Relaxed crystal structures

Ni3SnO5 (P-31m), relaxed in r2SCAN+U+rVV10:
{"group": "P-31m", "cell": {"a": 5.158, "c": 10.701}, "sites": [["Ni", "6k", 0.3413, 0, 0.1123], ["Sn", "2e", 0, 0, 0.321], ["O", "1a", 0, 0, 0], ["O", "1b", 0, 0, 0.5], ["O", "2c", "1/3", "2/3", 0], ["O", "6k", 0.3206, 0, 0.7793]]}

Ni3SnO5 (P3), relaxed in r2SCAN+U+rVV10:
{"group": "P3", "cell": {"a": 5.165, "c": 11.991}, "sites": [["O", "1a", 0, 0, -0.0006], ["O", "1b", "1/3", "2/3", 0.0009], ["O", "1c", "2/3", "1/3", 0], ["Ni", "3d", 0.6729, -0.0054, 0.0984], ["O", "3d", 0.3579, -0.0019, 0.1983], ["Sn", "1c", "2/3", "1/3", 0.2973], ["Ni", "1b", "1/3", "2/3", 0.3113], ["O", "3d", 0.3586, 0.3405, 0.4042], ["Ni", "1c", "2/3", "1/3", 0.5305], ["Sn", "1a", 0, 0, 0.4808], ["O", "3d", 0.3026, -0.0047, 0.6001], ["Ni", "1a", 0, 0, 0.712], ["Sn", "1b", "1/3", "2/3", 0.6856], ["O", "3d", 0.3162, 0.3477, 0.8022], ["Ni", "3d", 0.344, 0.0073, 0.8991]]}

Ni3SnO5 (C2/c), relaxed in r2SCAN+U+rVV10:
{"group": "C2/c", "cell": {"a": 5.184, "b": 14.907, "c": 5.281, "beta": 111.14}, "sites": [["Ni", "4e", 0, 0.2429, 0.25], ["Ni", "4e", 0, 0.6554, 0.25], ["Ni", "4e", 0, 0.8503, 0.25], ["Sn", "4e", 0, 0.4488, 0.25], ["O", "4c", 0.25, 0.25, 0], ["O", "8f", 0.2182, 0.4449, 0.9997], ["O", "8f", 0.2392, 0.3452, 0.4777]]}

Ni3SnO5 (P21/m), relaxed in r2SCAN+U+rVV10:
{"group": "P2_1/m", "cell": {"a": 5.009, "b": 3.064, "c": 47.898, "beta": 90.2}, "sites": [["Sn", "2e", 0.0591, 0.25, 0.0286], ["Sn", "2e", 0.558, 0.75, 0.077], ["Sn", "2e", 0.0602, 0.25, 0.1256], ["Sn", "2e", 0.5587, 0.75, 0.1736], ["O", "2e", 0.7849, 0.25, -0.0057], ["O", "2e", 0.3782, 0.25, 0.056], ["O", "2e", 0.871, 0.75, 0.049], ["O", "2e", 0.234, 0.75, 0.1044], ["O", "2e", 0.7363, 0.25, 0.0981], ["O", "2e", 0.391, 0.25, 0.1519], ["O", "2e", 0.8878, 0.75, 0.1472], ["O", "2e", 0.2849, 0.75, 0.2043], ["O", "2e", 0.7433, 0.25, 0.1977], ["Ni", "2e", 0.4333, 0.25, 0.2268], ["Ni", "2e", 0.9414, 0.75, 0.2246], ["O", "2e", 0.0946, 0.25, 0.2506], ["O", "2e", 0.6105, 0.75, 0.2509], ["Ni", "2e", 0.7678, 0.25, 0.2758], ["Ni", "2e", 0.2662, 0.75, 0.2756], ["O", "2e", 0.4305, 0.25, 0.3004], ["O", "2e", 0.9332, 0.75, 0.3008], ["Ni", "2e", 0.0968, 0.25, 0.3256], ["Ni", "2e", 0.5965, 0.75, 0.3255], ["O", "2e", 0.761, 0.25, 0.3504], ["O", "2e", 0.2618, 0.75, 0.3505], ["Ni", "2e", 0.4262, 0.25, 0.3754], ["Ni", "2e", 0.9261, 0.75, 0.3754], ["O", "2e", 0.0909, 0.25, 0.4003], ["O", "2e", 0.5911, 0.75, 0.4003], ["Ni", "2e", 0.7557, 0.25, 0.4252], ["Ni", "2e", 0.2557, 0.75, 0.4252], ["O", "2e", 0.4204, 0.25, 0.4501], ["O", "2e", 0.9205, 0.75, 0.4502], ["Ni", "2e", 0.0852, 0.25, 0.4751], ["Ni", "2e", 0.5852, 0.75, 0.4751], ["O", "2e", 0.75, 0.25, 0.5]]}

Ni3SnO5 (P21/c), relaxed in r2SCAN+U+rVV10:
{"group": "P2_1/c", "cell": {"a": 24.233, "b": 5.857, "c": 5.184, "beta": 88.88}, "sites": [["O", "4e", 0.008, 0.3539, 0.31], ["Sn", "4e", 0.0527, 0.41, 0.6366], ["O", "4e", 0.0974, 0.3598, 0.9575], ["O", "4e", 0.1043, 0.8571, 0.9628], ["Sn", "4e", 0.1485, 0.9123, 0.6277], ["O", "4e", 0.2078, 0.3831, 0.2572], ["O", "4e", 0.199, 0.8533, 0.2998], ["Ni", "4e", 0.2519, 0.3722, 0.9269], ["Ni", "4e", 0.253, 0.8806, 0.9416], ["O", "4e", 0.3024, 0.3745, 0.5975], ["O", "4e", 0.3021, 0.873, 0.598], ["Ni", "4e", 0.3516, 0.3758, 0.26], ["Ni", "4e", 0.3517, 0.8748, 0.2617], ["O", "4e", 0.401, 0.3748, 0.9238], ["O", "4e", 0.4012, 0.8752, 0.924], ["Ni", "4e", 0.4505, 0.375, 0.587], ["Ni", "4e", 0.4506, 0.875, 0.5869], ["O", "4e", 0.5, 0.375, 0.25]]}

Ni3SnO5 (Pm), relaxed in r2SCAN+U+rVV10:
{"group": "Pm", "cell": {"a": 4.995, "b": 3.064, "c": 47.644, "beta": 90.29}, "sites": [["Sn", "1a", 0.06, 0, 0.0294], ["Sn", "1b", 0.5658, 0.5, 0.0777], ["Sn", "1a", 0.0666, 0, 0.1267], ["Sn", "1b", 0.5695, 0.5, 0.1758], ["Sn", "1a", 0.0719, 0, 0.2249], ["Sn", "1b", 0.574, 0.5, 0.274], ["Sn", "1a", 0.0778, 0, 0.323], ["Sn", "1b", 0.5768, 0.5, 0.3713], ["O", "1a", 0.7711, 0, 0.999], ["O", "1b", 0.2355, 0.5, 0.0046], ["O", "1a", 0.3907, 0, 0.056], ["O", "1b", 0.8939, 0.5, 0.0512], ["O", "1b", 0.2461, 0.5, 0.1058], ["O", "1a", 0.7424, 0, 0.099], ["O", "1a", 0.3864, 0, 0.1551], ["O", "1b", 0.8873, 0.5, 0.1475], ["O", "1b", 0.2531, 0.5, 0.2043], ["O", "1a", 0.7526, 0, 0.1965], ["O", "1a", 0.3923, 0, 0.2532], ["O", "1b", 0.8909, 0.5, 0.2456], ["O", "1b", 0.2528, 0.5, 0.3018], ["O", "1a", 0.7555, 0, 0.295], ["O", "1a", 0.4082, 0, 0.3496], ["O", "1b", 0.9045, 0.5, 0.3447], ["O", "1b", 0.3033, 0.5, 0.4022], ["O", "1a", 0.7622, 0, 0.3956], ["Ni", "1a", 0.4521, 0, 0.4249], ["Ni", "1b", 0.9599, 0.5, 0.4227], ["O", "1a", 0.1136, 0, 0.4489], ["O", "1b", 0.6292, 0.5, 0.4492], ["Ni", "1a", 0.7868, 0, 0.4742], ["Ni", "1b", 0.2853, 0.5, 0.474], ["O", "1a", 0.4498, 0, 0.4991], ["O", "1b", 0.9525, 0.5, 0.4994], ["Ni", "1a", 0.1162, 0, 0.5243], ["Ni", "1b", 0.616, 0.5, 0.5243], ["O", "1a", 0.7807, 0, 0.5494], ["O", "1b", 0.2815, 0.5, 0.5494], ["Ni", "1a", 0.4461, 0, 0.5745], ["Ni", "1b", 0.946, 0.5, 0.5745], ["O", "1a", 0.111, 0, 0.5996], ["O", "1b", 0.6112, 0.5, 0.5996], ["Ni", "1a", 0.776, 0, 0.6247], ["Ni", "1b", 0.276, 0.5, 0.6247], ["O", "1a", 0.441, 0, 0.6498], ["O", "1b", 0.941, 0.5, 0.6498], ["Ni", "1a", 0.1059, 0, 0.6749], ["Ni", "1b", 0.6059, 0.5, 0.6749], ["O", "1a", 0.7709, 0, 0.7], ["O", "1b", 0.2709, 0.5, 0.7], ["Ni", "1a", 0.4359, 0, 0.7251], ["Ni", "1b", 0.9359, 0.5, 0.7251], ["O", "1a", 0.1009, 0, 0.7502], ["O", "1b", 0.6009, 0.5, 0.7502], ["Ni", "1a", 0.7658, 0, 0.7753], ["Ni", "1b", 0.2659, 0.5, 0.7753], ["O", "1a", 0.4309, 0, 0.8004], ["O", "1b", 0.9308, 0.5, 0.8004], ["Ni", "1a", 0.0956, 0, 0.8254], ["Ni", "1b", 0.596, 0.5, 0.8255], ["O", "1a", 0.7609, 0, 0.8506], ["O", "1b", 0.2606, 0.5, 0.8505], ["Ni", "1a", 0.4252, 0, 0.8755], ["Ni", "1b", 0.9263, 0.5, 0.8757], ["O", "1a", 0.0913, 0, 0.9008], ["O", "1b", 0.5902, 0.5, 0.9006], ["Ni", "1a", 0.7515, 0, 0.9258], ["Ni", "1b", 0.2598, 0.5, 0.9259], ["O", "1a", 0.4232, 0, 0.9519], ["O", "1b", 0.9193, 0.5, 0.9499], ["Ni", "1a", 0.0802, 0, 0.973], ["Ni", "1b", 0.5888, 0.5, 0.9799]]}

Ni3SnO5 (Pc), relaxed in r2SCAN+U+rVV10:
{"group": "Pc", "cell": {"a": 24.116, "b": 5.851, "c": 5.155, "beta": 90}, "sites": [["O", "2a", 0.006, 0.1088, 0.265], ["O", "2a", 0.9981, 0.6351, 0.2329], ["Sn", "2a", 0.0578, 0.1667, 0.586], ["O", "2a", 0.1019, 0.1051, 0.9193], ["O", "2a", 0.1087, 0.6036, 0.91], ["Sn", "2a", 0.1543, 0.6645, 0.5835], ["O", "2a", 0.1991, 0.609, 0.2522], ["O", "2a", 0.207, 0.1087, 0.2525], ["Sn", "2a", 0.2519, 0.1642, 0.5836], ["O", "2a", 0.2975, 0.1043, 0.9104], ["O", "2a", 0.3042, 0.6058, 0.9189], ["Sn", "2a", 0.3485, 0.6662, 0.5861], ["O", "2a", 0.3992, 0.6028, 0.2634], ["O", "2a", 0.4085, 0.1324, 0.2236], ["Ni", "2a", 0.4529, 0.1226, 0.8966], ["Ni", "2a", 0.4536, 0.6304, 0.912], ["O", "2a", 0.5036, 0.1246, 0.5716], ["O", "2a", 0.5032, 0.6231, 0.5724], ["Ni", "2a", 0.5532, 0.1259, 0.2386], ["Ni", "2a", 0.5533, 0.6247, 0.2403], ["O", "2a", 0.603, 0.1248, 0.9068], ["O", "2a", 0.6031, 0.6252, 0.907], ["Ni", "2a", 0.6529, 0.1249, 0.5744], ["Ni", "2a", 0.6529, 0.6251, 0.5744], ["O", "2a", 0.7028, 0.1249, 0.2418], ["O", "2a", 0.7027, 0.6251, 0.2419], ["Ni", "2a", 0.7527, 0.1252, 0.9092], ["Ni", "2a", 0.7525, 0.6249, 0.9093], ["O", "2a", 0.8025, 0.1258, 0.5778], ["O", "2a", 0.8023, 0.6241, 0.5757], ["Ni", "2a", 0.8516, 0.1278, 0.245], ["Ni", "2a", 0.853, 0.622, 0.2433], ["O", "2a", 0.9011, 0.1273, 0.9169], ["O", "2a", 0.9031, 0.6233, 0.9057], ["Ni", "2a", 0.9467, 0.1238, 0.5827], ["Ni", "2a", 0.9585, 0.6298, 0.5777]]}

Ni3SnO5 (P-1), relaxed in r2SCAN+U+rVV10:
{"group": "P-1", "cell": {"a": 23.959, "b": 5.874, "c": 5.173, "alpha": 90.06, "beta": 89.87, "gamma": 89.42}, "sites": [["Sn", "2i", -0.0006, 0.1611, 0.2486], ["O", "2i", 0.0442, 0.1088, 0.5798], ["O", "2i", 0.0523, 0.6119, 0.5714], ["O", "2i", 0.0467, 0.8927, 0.0777], ["O", "2i", 0.0524, 0.3939, 0.093], ["Sn", "2i", 0.1023, 0.6644, 0.2485], ["Sn", "2i", 0.0919, 0.3432, 0.7512], ["O", "2i", 0.144, 0.6079, 0.9114], ["O", "2i", 0.1539, 0.1404, 0.8992], ["O", "2i", 0.1469, 0.3893, 0.4371], ["O", "2i", 0.1505, 0.8927, 0.4178], ["Sn", "2i", 0.1942, 0.1384, 0.2462], ["Ni", "2i", 0.1948, 0.862, 0.7481], ["Ni", "2i", 0.2057, 0.3978, 0.7559], ["O", "2i", 0.2475, 0.1345, 0.5693], ["O", "2i", 0.2534, 0.6378, 0.6096], ["O", "2i", 0.2508, 0.3682, 0.0887], ["O", "2i", 0.249, 0.9019, 0.0766], ["Ni", "2i", 0.3015, 0.131, 0.9185], ["Ni", "2i", 0.2994, 0.6369, 0.9292], ["Ni", "2i", 0.2998, 0.3895, 0.4203], ["Ni", "2i", 0.2987, 0.8773, 0.4189], ["O", "2i", 0.3499, 0.1304, 0.2548], ["O", "2i", 0.3499, 0.6321, 0.2538], ["O", "2i", 0.3501, 0.3813, 0.7535], ["O", "2i", 0.3503, 0.8816, 0.7517], ["Ni", "2i", 0.4, 0.1292, 0.5847], ["Ni", "2i", 0.4, 0.6294, 0.5864], ["Ni", "2i", 0.4, 0.3789, 0.0857], ["Ni", "2i", 0.4001, 0.8796, 0.0858], ["O", "2i", 0.45, 0.1272, 0.918], ["O", "2i", 0.4499, 0.6271, 0.9182], ["O", "2i", 0.45, 0.3774, 0.4175], ["O", "2i", 0.4501, 0.8768, 0.4176], ["Ni", "2i", 0.5, 0.125, 0.25], ["Ni", "2i", 0.5, 0.6249, 0.2501]]}

Ni3SnO5 (C2), relaxed in r2SCAN+U+rVV10:
{"group": "C2", "cell": {"a": 5.135, "b": 9.049, "c": 12.318, "beta": 97.36}, "sites": [["Ni", "2a", 0, 0, 0], ["Ni", "4c", 0.0924, 0.1732, 0.8004], ["Ni", "4c", 0.1118, 0.5006, 0.8007], ["Ni", "4c", 0.1202, 0.8326, 0.8003], ["Ni", "4c", 0.2105, 0.3299, 0.6017], ["Sn", "2a", 0, 0.6694, 0], ["Sn", "4c", 0.2138, 0.009, 0.5998], ["O", "2b", 0, 0.1624, 0.5], ["O", "2b", 0, 0.4745, 0.5], ["O", "2b", 0, 0.857, 0.5], ["O", "4c", 0.0728, 0.9887, 0.2955], ["O", "4c", 0.0818, 0.3504, 0.2962], ["O", "4c", 0.1139, 0.6675, 0.2972], ["O", "4c", 0.1712, 0.8327, 0.103], ["O", "4c", 0.2075, 0.5175, 0.1024], ["O", "4c", 0.2102, 0.1576, 0.1033]]}

Ni3SnO5 (Pc), relaxed in r2SCAN+U+rVV10:
{"group": "Pc", "cell": {"a": 12.205, "b": 5.858, "c": 5.151, "beta": 90.12}, "sites": [["O", "2a", 0.012, 0.1093, 0.265], ["O", "2a", 0.9961, 0.6357, 0.2335], ["Sn", "2a", 0.1142, 0.1663, 0.5873], ["O", "2a", 0.2021, 0.1025, 0.9178], ["O", "2a", 0.2153, 0.6026, 0.9173], ["Sn", "2a", 0.3038, 0.6662, 0.5883], ["O", "2a", 0.4036, 0.6034, 0.2653], ["O", "2a", 0.4222, 0.1327, 0.2267], ["Ni", "2a", 0.5101, 0.1227, 0.8998], ["Ni", "2a", 0.5112, 0.63, 0.9151], ["O", "2a", 0.6102, 0.1255, 0.5762], ["O", "2a", 0.609, 0.6222, 0.5747], ["Ni", "2a", 0.7068, 0.1287, 0.2433], ["Ni", "2a", 0.7096, 0.6217, 0.2433], ["O", "2a", 0.8044, 0.127, 0.9163], ["O", "2a", 0.8086, 0.6235, 0.9053], ["Ni", "2a", 0.8947, 0.1237, 0.5825], ["Ni", "2a", 0.9181, 0.6296, 0.578]]}

Ni3SnO5 (Pca21), relaxed in r2SCAN+U+rVV10:
{"group": "Pca2_1", "cell": {"a": 5.843, "b": 24.207, "c": 5.15}, "sites": [["Ni", "4a", 0.1197, 0.2498, 0], ["Ni", "4a", 0.1241, 0.6508, 0.3266], ["Ni", "4a", 0.1254, 0.3492, 0.3283], ["Ni", "4a", 0.125, 0.4486, 0.6625], ["Ni", "4a", 0.125, 0.5515, 0.6626], ["Ni", "4a", 0.1272, 0.7508, 0.9845], ["Sn", "4a", 0.0834, 0.1451, 0.6738], ["Sn", "4a", 0.0854, 0.9513, 0.6713], ["O", "4a", 0.1178, 0.7951, 0.3115], ["O", "4a", 0.1248, 0.399, 0.995], ["O", "4a", 0.125, 0.5, 0.3299], ["O", "4a", 0.1251, 0.6011, 0.9948], ["O", "4a", 0.1254, 0.7003, 0.6596], ["O", "4a", 0.1269, 0.2993, 0.6604], ["O", "4a", 0.1414, 0.9961, 0.3402], ["O", "4a", 0.1444, 0.1009, 0.0066], ["O", "4a", 0.1459, 0.9059, 0.9979], ["O", "4a", 0.1471, 0.1957, 0.351]]}
